Relaxed structures: P41212 TeO2(101) on Imm2 SrSi6N8(100)

1 cell of TeO2(101) on 1 of SrSi6N8(100), with [010] along [001]; the film is strained by +3.3% and +0.6% in the plane and −1.3% along its normal. The learned potential PET-MAD placed the film on the substrate, for up to three pairs of terminations. DFT then relaxed up to 6 Å on each side of the interface, with the rest of the substrate held and the rest of the film rigid, and the same atoms of each slab alone.

The interface (40 N, 40 O, 30 Si, 5 Sr and 20 Te atoms), relaxed in r2SCAN+rVV10:
135
Lattice="4.8067 0 0 0 9.2684 0 0 0 53.76" pbc="T T F"
N 0.351 4.637 7.109
N 3.149 2.546 7.928
Si 4.588 3.321 7.902
Si 4.583 5.946 7.907
N 3.149 6.727 7.928
Si 2.374 3.364 9.204
Si 2.373 5.908 9.203
N 0.699 2.849 9.29
N 0.699 6.42 9.293
Sr 4.745 9.264 9.566
N 3.056 2.812 10.747
N 3.057 6.452 10.75
Si 4.763 3.138 10.896
Si 4.765 6.125 10.898
N 2.616 9.266 10.928
Si 2.351 1.507 11.643
N 0.305 4.631 11.552
Si 2.351 7.758 11.643
N 0.641 1.814 11.8
N 0.641 7.451 11.803
Si 4.715 1.177 13.238
N 3.054 1.702 13.238
Sr 2.403 4.634 13.238
N 3.054 7.567 13.238
Si 4.715 8.091 13.238
N 0.646 1.829 14.669
N 0.646 7.439 14.669
Si 2.349 1.487 14.838
Si 2.349 7.781 14.838
N 0.268 4.634 14.875
N 2.671 0 15.532
Si 4.753 3.147 15.569
Si 4.753 6.121 15.569
N 3.05 2.805 15.738
N 3.05 6.463 15.738
Sr 0 0 17.169
N 0.65 2.933 17.169
Si 2.312 3.457 17.169
Si 2.312 5.812 17.169
N 0.65 6.336 17.169
N 3.05 2.805 18.601
N 3.05 6.463 18.601
N 2.671 0 18.807
Si 4.753 3.147 18.769
Si 4.753 6.121 18.769
Si 2.349 1.487 19.501
N 0.268 4.634 19.463
Si 2.349 7.781 19.501
N 0.646 1.829 19.67
N 0.646 7.439 19.67
Si 4.715 1.177 21.101
N 3.054 1.702 21.101
Sr 2.403 4.634 21.101
N 3.054 7.567 21.101
Si 4.715 8.091 21.101
N 0.653 1.875 22.479
N 0.643 7.505 22.57
Si 2.352 1.543 22.686
Si 2.357 7.818 22.732
N 0.26 4.733 22.767
N 2.641 0.06 23.444
Si 4.758 3.204 23.384
N 3.061 2.871 23.515
Si 4.751 6.2 23.517
N 3.063 6.579 23.724
Sr 0.157 0.147 24.829
N 0.688 2.843 24.9
Si 2.308 3.478 24.974
Si 2.271 5.782 25.076
N 0.648 6.479 25.126
N 3.107 3.026 26.387
Si 4.78 2.978 26.491
N 3.062 6.005 26.611
Si 4.773 6.057 26.7
O 0.486 1.581 27.136
N 0.607 4.483 27.124
O 0.491 7.1 27.836
Te 2.418 4.603 28.135
Te 1.455 0.414 28.593
O 4.544 0.428 29.401
O 2.182 2.001 29.397
O 3.181 6.22 29.382
O 0.997 5.071 29.627
Te 0.084 6.709 29.886
O 2.265 8.897 30.218
O 4.038 3.15 30.536
Te 3.376 1.248 30.824
Te 0.528 3.904 31.811
O 4.559 5.713 31.8
O 1.229 1.333 32.094
O 4.307 8.489 32.66
Te 3.035 7.178 33.036
O 4.253 3.237 33.212
O 1.846 4.699 33.571
Te 0.777 0.745 33.794
O 1.854 8.479 34.062
O 2.386 1.881 34.553
O 3.669 6.567 34.699
Te 2.902 3.711 34.785
Te 0.496 6.852 35.985
O 1.272 3.991 36.073
O 4.781 8.681 36.198
O 4.255 2.08 36.721
Te 3.176 0.547 36.978
O 4.253 5.86 37.202
O 1.846 7.323 37.56
Te 0.777 3.369 37.783
O 1.854 1.834 38.052
O 2.386 4.505 38.542
O 3.669 9.191 38.689
Te 2.902 6.335 38.775
Te 0.496 0.207 39.975
O 1.272 6.615 40.063
O 4.781 2.037 40.188
O 4.255 4.703 40.71
Te 3.176 3.171 40.967
O 4.253 8.484 41.192
O 1.846 0.678 41.55
Te 0.777 5.993 41.773
O 1.891 4.482 42.069
O 2.386 7.188 42.538
O 3.675 2.474 42.663
Te 2.903 8.983 42.784
Te 0.527 2.932 43.919
O 4.616 4.652 43.892
O 1.295 0.069 44.141
Te 3.473 5.987 45.12
O 0.313 6.936 45.061
O 4.184 2.123 45.274
O 1.736 3.647 45.46
Te 1.11 8.69 45.93
O 2.741 7.75 46.109
Te 2.971 2.821 46.638
O 3.79 4.896 46.61
O 2.066 1.117 46.658

The strained slab of P41212 TeO2(101) alone (40 O and 20 Te atoms), relaxed in r2SCAN+rVV10:
60
Lattice="4.8067 0 0 0 9.2684 0 0 0 32" pbc="T T F"
O 4.538 2.798 6.729
Te 0.597 1.082 6.76
O 1.404 8.251 6.776
O 0.326 5.447 7.252
Te 3.541 4.462 7.462
O 4.153 0.279 7.912
O 1.815 1.755 8.113
Te 1.079 7.173 8.263
O 2.689 6.183 8.353
O 3.748 3.82 9.236
Te 2.957 0.952 9.47
O 2.259 8.5 9.483
Te 0.537 4.178 10.611
O 1.302 1.395 10.716
O 0 5.964 10.829
O 4.318 8.665 11.311
Te 3.199 7.161 11.595
O 4.288 3.214 11.835
O 1.881 4.676 12.193
Te 0.812 0.722 12.416
O 1.889 8.456 12.685
O 2.421 1.859 13.175
O 3.704 6.544 13.322
Te 2.937 3.688 13.407
Te 0.531 6.829 14.608
O 1.307 3.968 14.695
O 0.009 8.658 14.82
O 4.29 2.057 15.343
Te 3.211 0.524 15.6
O 4.288 5.838 15.825
O 1.881 7.3 16.183
Te 0.812 3.346 16.405
O 1.889 1.811 16.674
O 2.421 4.482 17.165
O 3.704 9.168 17.311
Te 2.937 6.312 17.397
Te 0.531 0.184 18.597
O 1.307 6.592 18.685
O 0.009 2.014 18.81
O 4.29 4.681 19.333
Te 3.211 3.148 19.59
O 4.288 8.461 19.814
O 1.881 0.655 20.172
Te 0.812 5.97 20.395
O 1.926 4.46 20.691
O 2.421 7.165 21.161
O 3.71 2.451 21.285
Te 2.938 8.96 21.406
Te 0.562 2.909 22.541
O 4.651 4.629 22.514
O 1.33 0.046 22.763
Te 3.507 5.964 23.742
O 0.348 6.913 23.683
O 4.219 2.1 23.896
O 1.771 3.624 24.082
Te 1.145 8.667 24.552
O 2.776 7.728 24.731
O 3.825 4.873 25.233
O 2.101 1.094 25.28
Te 3.006 2.798 25.26
